Relaxed structures from a DFT study of the Ge vacancy at the Lomer edge dislocation in Ge (Fd-3m)

They can include metastable forms and reference structures, such as a clean host or a free molecule. Learned potentials proposed many of the starting structures, and made any amorphous part.

The defect in the dipole's cell (Ge559, charge -2), relaxed in r2SCAN:
559
Lattice="19.962 -20.1924 -2.0262 19.9653 20.1924 1.9898 0 0 16.0607" pbc="T T T"
Ge 33.394 -0.584 -0.074
Ge 20.052 -18.03 -0.025
Ge 22.154 -16.579 -0.022
Ge 18.171 -16.547 -0.023
Ge 20.501 -12.259 -0.012
Ge 24.51 -12.258 -0.018
Ge 16.582 -12.227 -0.024
Ge 12.687 -12.139 -0.043
Ge 14.663 -10.776 -0.019
Ge 18.555 -10.802 -0.02
Ge 22.506 -10.808 -0.017
Ge 26.573 -10.837 -0.022
Ge 8.649 -6.783 -0.007
Ge 12.639 -6.777 -0.013
Ge 16.514 -6.612 -0.014
Ge 20.389 -6.492 -0.018
Ge 24.426 -6.444 -0.023
Ge 28.547 -6.316 -0.016
Ge 32.649 -6.296 -0.026
Ge 10.641 -5.477 -0.011
Ge 6.782 -5.268 -0.009
Ge 14.502 -5.267 -0.013
Ge 18.349 -5.058 -0.017
Ge 22.329 -5.032 -0.02
Ge 26.395 -4.952 -0.024
Ge 34.798 -4.933 -0.046
Ge 30.579 -4.789 -0.025
Ge 9.395 -1.308 -0.01
Ge 11.889 -1.308 -0.011
Ge 5.629 -0.816 -0.006
Ge 15.653 -0.817 -0.015
Ge 1.588 -0.724 -0.01
Ge 19.688 -0.741 -0.018
Ge 23.731 -0.688 -0.021
Ge 37.49 -0.704 -0.048
Ge 27.84 -0.552 -0.026
Ge 18.869 15.252 1.939
Ge 19.681 -19.428 1.989
Ge 22.34 -15.151 1.986
Ge 18.358 -15.136 1.989
Ge 20.396 -13.696 1.987
Ge 24.426 -13.731 1.983
Ge 16.52 -13.586 1.993
Ge 10.667 -9.468 1.996
Ge 14.658 -9.437 1.993
Ge 18.552 -9.408 1.991
Ge 22.505 -9.355 1.985
Ge 26.57 -9.339 1.987
Ge 30.608 -9.329 1.982
Ge 8.651 -8.129 1.997
Ge 12.657 -8.111 1.994
Ge 16.582 -7.987 1.992
Ge 20.481 -7.923 1.989
Ge 24.503 -7.909 1.985
Ge 28.575 -7.827 1.986
Ge 10.644 -4.174 1.997
Ge 6.869 -3.904 1.999
Ge 14.419 -3.903 1.995
Ge 18.171 -3.638 1.99
Ge 22.155 -3.595 1.987
Ge 26.274 -3.488 1.983
Ge 34.947 -3.486 1.972
Ge 30.617 -3.243 1.976
Ge 8.871 -2.598 1.997
Ge 12.416 -2.599 1.996
Ge 5.19 -2.217 2.001
Ge 16.097 -2.217 1.992
Ge 20.048 -2.151 1.99
Ge 24.072 -2.107 1.987
Ge 37.147 -2.096 1.972
Ge 28.247 -1.968 1.982
Ge 32.981 -1.957 1.962
Ge 8.274 1.976 2
Ge 13.018 1.977 1.994
Ge 4.104 2.118 2.003
Ge 17.189 2.12 1.991
Ge 21.211 2.164 1.988
Ge 25.165 2.223 1.985
Ge 36.063 2.211 1.959
Ge 28.847 2.598 1.975
Ge 32.394 2.59 1.971
Ge 10.645 3.245 1.998
Ge 6.302 3.501 2.001
Ge 14.989 3.502 1.995
Ge 19.105 3.61 1.991
Ge 23.091 3.648 1.988
Ge 26.844 3.908 1.982
Ge 34.396 3.897 1.97
Ge 30.623 4.167 1.976
Ge 8.624 7.835 2
Ge 12.675 7.838 1.997
Ge 16.755 7.935 1.992
Ge 20.766 7.935 1.987
Ge 24.669 7.99 1.982
Ge 28.608 8.093 1.975
Ge 10.646 9.345 1.998
Ge 14.685 9.36 1.993
Ge 18.755 9.389 1.988
Ge 22.695 9.416 1.982
Ge 26.603 9.424 1.979
Ge 30.637 9.394 1.963
Ge 24.722 13.599 1.979
Ge 16.813 13.775 1.986
Ge 20.816 13.766 1.963
Ge 22.883 15.159 1.976
Ge 20.052 -18.029 4.004
Ge 22.154 -16.579 3.994
Ge 18.171 -16.547 3.999
Ge 20.5 -12.258 3.987
Ge 24.507 -12.262 3.986
Ge 16.581 -12.227 4.01
Ge 12.686 -12.137 4.032
Ge 14.662 -10.775 4.005
Ge 18.554 -10.802 4.003
Ge 22.505 -10.809 3.987
Ge 26.568 -10.845 3.987
Ge 8.655 -6.786 4.003
Ge 12.642 -6.777 4.003
Ge 16.517 -6.612 4
Ge 20.392 -6.491 3.995
Ge 24.43 -6.444 3.993
Ge 28.56 -6.304 3.989
Ge 32.661 -6.299 3.986
Ge 10.645 -5.477 4.005
Ge 6.789 -5.272 4.004
Ge 14.505 -5.268 4.002
Ge 18.352 -5.058 3.997
Ge 22.333 -5.032 3.994
Ge 26.402 -4.95 3.991
Ge 34.816 -4.941 3.984
Ge 30.607 -4.768 3.988
Ge 9.397 -1.309 4.005
Ge 11.891 -1.309 4.004
Ge 5.632 -0.818 4.01
Ge 15.654 -0.818 3.999
Ge 1.597 -0.737 4.012
Ge 19.688 -0.741 3.998
Ge 23.731 -0.688 3.995
Ge 37.492 -0.686 3.981
Ge 27.84 -0.553 3.991
Ge 33.391 -0.56 3.984
Ge 7.862 0.558 4.008
Ge 13.425 0.559 4.002
Ge 3.756 0.7 4.012
Ge 17.53 0.7 3.998
Ge 21.573 0.754 3.995
Ge 25.611 0.826 3.993
Ge 35.619 0.829 3.98
Ge 29.374 1.316 3.988
Ge 31.868 1.315 3.987
Ge 10.649 4.783 4.005
Ge 6.438 4.963 4.008
Ge 14.859 4.967 4.002
Ge 18.923 5.047 3.998
Ge 22.903 5.068 3.995
Ge 26.751 5.271 3.991
Ge 34.479 5.258 3.984
Ge 30.619 5.467 3.988
Ge 8.594 6.314 4.006
Ge 12.7 6.317 4.004
Ge 16.831 6.466 4.001
Ge 20.864 6.507 3.997
Ge 24.738 6.622 3.994
Ge 28.622 6.77 3.99
Ge 32.617 6.764 3.984
Ge 18.751 10.844 3.996
Ge 22.681 10.823 3.983
Ge 26.595 10.766 3.989
Ge 14.685 10.866 4.001
Ge 24.668 12.222 3.987
Ge 16.751 12.298 3.993
Ge 20.749 12.314 3.977
Ge 12.666 12.376 4.003
Ge 19.091 16.608 3.997
Ge 23.073 16.567 3.992
Ge 21.196 18.056 3.988
Ge 19.673 -19.412 6.024
Ge 18.39 -15.106 5.987
Ge 22.361 -15.131 5.991
Ge 20.418 -13.677 5.991
Ge 24.44 -13.721 5.993
Ge 16.517 -13.607 6.018
Ge 10.654 -9.442 6.017
Ge 14.663 -9.433 6.013
Ge 18.559 -9.402 6.008
Ge 22.502 -9.363 5.999
Ge 26.569 -9.342 5.992
Ge 30.608 -9.329 5.992
Ge 8.639 -8.112 6.016
Ge 12.659 -8.108 6.013
Ge 16.585 -7.983 6.009
Ge 20.485 -7.92 6.003
Ge 24.5 -7.914 5.998
Ge 28.574 -7.829 5.99
Ge 10.643 -4.173 6.012
Ge 6.87 -3.906 6.012
Ge 14.419 -3.904 6.01
Ge 18.171 -3.638 6.005
Ge 22.155 -3.596 6.002
Ge 26.273 -3.488 5.999
Ge 34.947 -3.485 5.996
Ge 30.616 -3.243 5.999
Ge 8.871 -2.598 6.012
Ge 12.416 -2.599 6.012
Ge 5.191 -2.218 6.017
Ge 16.097 -2.217 6.007
Ge 20.048 -2.152 6.005
Ge 24.072 -2.108 6.002
Ge 37.145 -2.096 5.989
Ge 28.247 -1.968 6
Ge 32.981 -1.956 6.008
Ge 8.274 1.975 6.016
Ge 13.018 1.977 6.009
Ge 4.104 2.118 6.02
Ge 17.189 2.12 6.006
Ge 21.211 2.163 6.003
Ge 25.165 2.223 6.002
Ge 36.063 2.211 6.001
Ge 28.847 2.598 6.001
Ge 32.395 2.59 6.003
Ge 10.645 3.245 6.013
Ge 6.302 3.501 6.015
Ge 14.989 3.502 6.01
Ge 19.105 3.61 6.006
Ge 23.09 3.648 6.003
Ge 26.845 3.907 5.999
Ge 34.397 3.898 5.998
Ge 30.623 4.168 5.999
Ge 8.623 7.831 6.014
Ge 12.676 7.838 6.012
Ge 16.757 7.936 6.009
Ge 20.767 7.937 6.005
Ge 24.661 8 6.002
Ge 28.605 8.096 6.003
Ge 10.645 9.34 6.013
Ge 14.687 9.361 6.011
Ge 18.757 9.392 6.008
Ge 22.686 9.432 6.003
Ge 26.6 9.428 6.001
Ge 30.635 9.395 6.009
Ge 24.733 13.592 5.999
Ge 20.855 13.717 6.006
Ge 16.825 13.754 6.01
Ge 22.896 15.148 6.001
Ge 18.917 15.172 6.006
Ge 20.109 -17.96 8.007
Ge 22.194 -16.55 7.996
Ge 18.196 -16.519 7.973
Ge 20.502 -12.265 8.01
Ge 24.511 -12.26 8.005
Ge 16.594 -12.229 8.022
Ge 12.682 -12.122 8.025
Ge 10.666 -10.788 8.022
Ge 14.671 -10.778 8.019
Ge 18.561 -10.8 8.014
Ge 22.505 -10.813 8.007
Ge 26.573 -10.839 8.003
Ge 8.645 -6.775 8.024
Ge 12.64 -6.773 8.019
Ge 16.516 -6.61 8.017
Ge 20.391 -6.491 8.011
Ge 24.425 -6.447 8.005
Ge 28.547 -6.317 7.993
Ge 32.649 -6.295 7.999
Ge 10.641 -5.474 8.021
Ge 6.778 -5.263 8.025
Ge 14.504 -5.265 8.019
Ge 18.351 -5.057 8.013
Ge 22.33 -5.032 8.01
Ge 26.394 -4.954 8.005
Ge 34.799 -4.931 8.014
Ge 30.579 -4.789 8
Ge 9.395 -1.308 8.02
Ge 11.889 -1.309 8.02
Ge 5.629 -0.817 8.026
Ge 15.653 -0.817 8.014
Ge 1.588 -0.723 8.035
Ge 19.688 -0.741 8.012
Ge 23.731 -0.689 8.01
Ge 37.488 -0.7 8.009
Ge 27.84 -0.552 8.009
Ge 33.396 -0.582 8.043
Ge 7.862 0.559 8.024
Ge 13.424 0.559 8.016
Ge 3.755 0.702 8.029
Ge 17.53 0.7 8.013
Ge 21.573 0.752 8.01
Ge 25.613 0.823 8.008
Ge 35.631 0.842 8.033
Ge 29.385 1.308 8.008
Ge 31.881 1.3 8.012
Ge 10.651 4.782 8.021
Ge 6.443 4.964 8.023
Ge 14.861 4.967 8.017
Ge 18.926 5.046 8.013
Ge 22.907 5.067 8.011
Ge 26.758 5.268 8.009
Ge 30.634 5.452 8.019
Ge 8.597 6.313 8.021
Ge 12.701 6.317 8.02
Ge 16.833 6.466 8.017
Ge 20.867 6.506 8.013
Ge 24.744 6.619 8.008
Ge 32.666 6.698 8.035
Ge 28.635 6.761 8.011
Ge 18.751 10.845 8.02
Ge 22.679 10.825 8.022
Ge 26.591 10.771 8.01
Ge 14.685 10.866 8.021
Ge 24.665 12.226 8.012
Ge 16.751 12.298 8.025
Ge 20.747 12.316 8.033
Ge 12.666 12.376 8.022
Ge 19.091 16.61 8.017
Ge 23.073 16.567 8.013
Ge 21.196 18.057 8.016
Ge 34.528 5.146 8.078
Ge 19.625 -19.3 10.02
Ge 18.393 -15.143 10.019
Ge 22.362 -15.134 10.017
Ge 20.409 -13.691 10.018
Ge 24.44 -13.721 10.014
Ge 16.539 -13.611 10.023
Ge 10.656 -9.443 10.027
Ge 14.665 -9.432 10.024
Ge 18.56 -9.404 10.022
Ge 22.504 -9.362 10.015
Ge 26.572 -9.338 10.012
Ge 30.608 -9.326 10.009
Ge 8.64 -8.113 10.03
Ge 12.66 -8.107 10.026
Ge 16.587 -7.984 10.023
Ge 20.486 -7.92 10.019
Ge 24.501 -7.913 10.014
Ge 28.577 -7.822 10.011
Ge 10.636 -4.17 10.028
Ge 6.855 -3.895 10.032
Ge 14.415 -3.901 10.026
Ge 18.168 -3.637 10.02
Ge 22.149 -3.596 10.017
Ge 26.26 -3.49 10.012
Ge 34.897 -3.44 10.004
Ge 30.58 -3.25 9.986
Ge 8.862 -2.595 10.027
Ge 12.41 -2.598 10.029
Ge 5.172 -2.21 10.035
Ge 16.093 -2.216 10.023
Ge 20.044 -2.152 10.02
Ge 24.064 -2.11 10.017
Ge 28.23 -1.979 10.013
Ge 8.279 1.976 10.031
Ge 13.019 1.977 10.024
Ge 4.117 2.124 10.035
Ge 17.191 2.12 10.021
Ge 21.217 2.163 10.018
Ge 25.176 2.222 10.017
Ge 28.87 2.592 10.022
Ge 10.648 3.245 10.029
Ge 6.312 3.502 10.032
Ge 14.991 3.502 10.025
Ge 19.108 3.609 10.021
Ge 23.099 3.645 10.018
Ge 26.863 3.9 10.014
Ge 30.67 4.139 10.021
Ge 8.625 7.834 10.029
Ge 12.675 7.838 10.027
Ge 16.755 7.935 10.025
Ge 20.767 7.935 10.021
Ge 24.669 7.99 10.018
Ge 28.608 8.097 10.015
Ge 10.646 9.344 10.028
Ge 14.685 9.36 10.029
Ge 18.755 9.389 10.027
Ge 22.695 9.416 10.022
Ge 26.601 9.426 10.016
Ge 24.721 13.602 10.02
Ge 16.813 13.775 10.033
Ge 20.815 13.768 10.049
Ge 22.882 15.161 10.028
Ge 32.882 -1.975 10.068
Ge 32.422 2.529 10.058
Ge 34.513 3.705 10.099
Ge 18.868 15.254 10.074
Ge 37.001 -1.872 10.157
Ge 36.279 2.019 10.162
Ge 20.112 -17.961 12.032
Ge 22.195 -16.548 12.038
Ge 20.503 -12.265 12.027
Ge 24.511 -12.259 12.024
Ge 16.594 -12.229 12.025
Ge 12.682 -12.121 12.026
Ge 10.666 -10.788 12.032
Ge 14.672 -10.778 12.028
Ge 18.561 -10.8 12.029
Ge 22.505 -10.812 12.024
Ge 26.573 -10.838 12.021
Ge 8.646 -6.776 12.036
Ge 12.639 -6.773 12.033
Ge 16.516 -6.61 12.03
Ge 20.391 -6.491 12.026
Ge 24.425 -6.446 12.022
Ge 28.555 -6.305 12.019
Ge 32.648 -6.283 12.016
Ge 10.641 -5.474 12.035
Ge 6.779 -5.264 12.037
Ge 14.504 -5.265 12.033
Ge 18.351 -5.057 12.028
Ge 22.33 -5.032 12.025
Ge 26.394 -4.952 12.021
Ge 34.788 -4.908 12.015
Ge 30.582 -4.762 12.017
Ge 9.386 -1.306 12.036
Ge 11.882 -1.305 12.036
Ge 5.603 -0.806 12.042
Ge 15.651 -0.817 12.03
Ge 1.508 -0.68 12.043
Ge 19.686 -0.741 12.028
Ge 23.727 -0.69 12.025
Ge 27.833 -0.559 12.021
Ge 33.561 -0.623 12.016
Ge 37.059 0.152 12.012
Ge 7.85 0.561 12.039
Ge 13.422 0.559 12.032
Ge 3.72 0.713 12.043
Ge 17.528 0.7 12.028
Ge 21.572 0.751 12.025
Ge 25.611 0.818 12.023
Ge 31.896 1.151 12.016
Ge 29.396 1.282 12.017
Ge 10.652 4.783 12.036
Ge 6.446 4.967 12.039
Ge 14.861 4.966 12.033
Ge 18.926 5.045 12.028
Ge 22.908 5.064 12.025
Ge 34.516 5.197 12.014
Ge 26.76 5.264 12.021
Ge 30.634 5.455 12.018
Ge 8.599 6.316 12.037
Ge 12.701 6.318 12.035
Ge 16.832 6.465 12.032
Ge 20.868 6.502 12.028
Ge 24.747 6.614 12.023
Ge 32.649 6.725 12.015
Ge 28.634 6.759 12.019
Ge 18.745 10.848 12.033
Ge 22.683 10.82 12.027
Ge 26.592 10.771 12.022
Ge 14.68 10.87 12.035
Ge 24.666 12.223 12.024
Ge 16.744 12.304 12.039
Ge 20.75 12.308 12.034
Ge 12.662 12.384 12.038
Ge 23.043 16.588 12.035
Ge 21.156 18.08 12.04
Ge 18.198 -16.521 12.061
Ge 18.973 16.755 12.094
Ge 37 -1.875 13.863
Ge 36.278 2.016 13.864
Ge 34.512 3.704 13.928
Ge 19.674 -19.413 14.015
Ge 22.362 -15.13 14.045
Ge 20.418 -13.678 14.043
Ge 24.442 -13.719 14.036
Ge 16.518 -13.607 14.028
Ge 10.654 -9.442 14.038
Ge 14.664 -9.433 14.035
Ge 18.559 -9.402 14.035
Ge 22.503 -9.362 14.032
Ge 26.572 -9.337 14.03
Ge 30.608 -9.325 14.026
Ge 8.639 -8.112 14.042
Ge 12.66 -8.108 14.039
Ge 16.585 -7.983 14.038
Ge 20.485 -7.919 14.035
Ge 24.501 -7.912 14.031
Ge 28.577 -7.821 14.027
Ge 10.636 -4.172 14.043
Ge 6.856 -3.899 14.045
Ge 14.414 -3.902 14.04
Ge 18.167 -3.638 14.036
Ge 22.148 -3.596 14.033
Ge 26.26 -3.489 14.029
Ge 34.897 -3.442 14.027
Ge 30.579 -3.252 14.049
Ge 8.862 -2.596 14.044
Ge 12.41 -2.599 14.042
Ge 5.173 -2.213 14.046
Ge 16.093 -2.217 14.038
Ge 20.043 -2.152 14.036
Ge 24.064 -2.11 14.033
Ge 28.23 -1.978 14.029
Ge 32.88 -1.977 13.962
Ge 8.279 1.977 14.046
Ge 13.019 1.977 14.04
Ge 4.118 2.125 14.049
Ge 17.191 2.12 14.036
Ge 21.217 2.163 14.033
Ge 25.177 2.221 14.029
Ge 32.42 2.528 13.976
Ge 28.87 2.59 14.013
Ge 10.648 3.245 14.043
Ge 6.313 3.503 14.047
Ge 14.991 3.502 14.04
Ge 19.108 3.608 14.036
Ge 23.099 3.644 14.033
Ge 26.864 3.899 14.026
Ge 30.669 4.138 14.013
Ge 8.625 7.835 14.045
Ge 12.675 7.839 14.043
Ge 16.754 7.935 14.039
Ge 20.766 7.934 14.034
Ge 24.668 7.991 14.029
Ge 28.608 8.097 14.024
Ge 10.646 9.346 14.044
Ge 14.684 9.362 14.041
Ge 18.754 9.388 14.037
Ge 22.693 9.417 14.032
Ge 26.601 9.425 14.027
Ge 24.722 13.6 14.03
Ge 16.801 13.786 14.04
Ge 20.824 13.753 14.036
Ge 18.879 15.227 14.037
Ge 22.882 15.155 14.032
Ge 18.39 -15.108 14.051
Ge 13.424 0.559 16.047
Ge 17.53 0.7 16.044
Ge 21.573 0.753 16.041
Ge 25.613 0.823 16.039
Ge 35.632 0.837 15.989
Ge 29.385 1.309 16.029
Ge 31.88 1.299 16.023
Ge 14.86 4.967 16.047
Ge 18.925 5.045 16.043
Ge 22.908 5.065 16.039
Ge 34.529 5.145 15.951
Ge 26.76 5.265 16.031
Ge 30.635 5.451 16.017
Ge 12.7 6.317 16.05
Ge 16.832 6.465 16.046
Ge 20.867 6.503 16.041
Ge 24.746 6.615 16.035
Ge 32.666 6.697 15.994
Ge 28.636 6.759 16.027
Ge 18.745 10.848 16.042
Ge 22.682 10.819 16.037
Ge 26.592 10.77 16.034
Ge 14.68 10.87 16.048
Ge 24.666 12.222 16.035
Ge 16.744 12.303 16.04
Ge 20.75 12.307 16.035
Ge 12.662 12.384 16.047
Ge 23.042 16.587 16.032
Ge 18.972 16.753 15.984
Ge 21.155 18.079 16.025
Ge 7.862 0.559 16.053
Ge 3.755 0.703 16.054
Ge 10.651 4.783 16.051
Ge 6.444 4.966 16.055
Ge 8.598 6.316 16.053
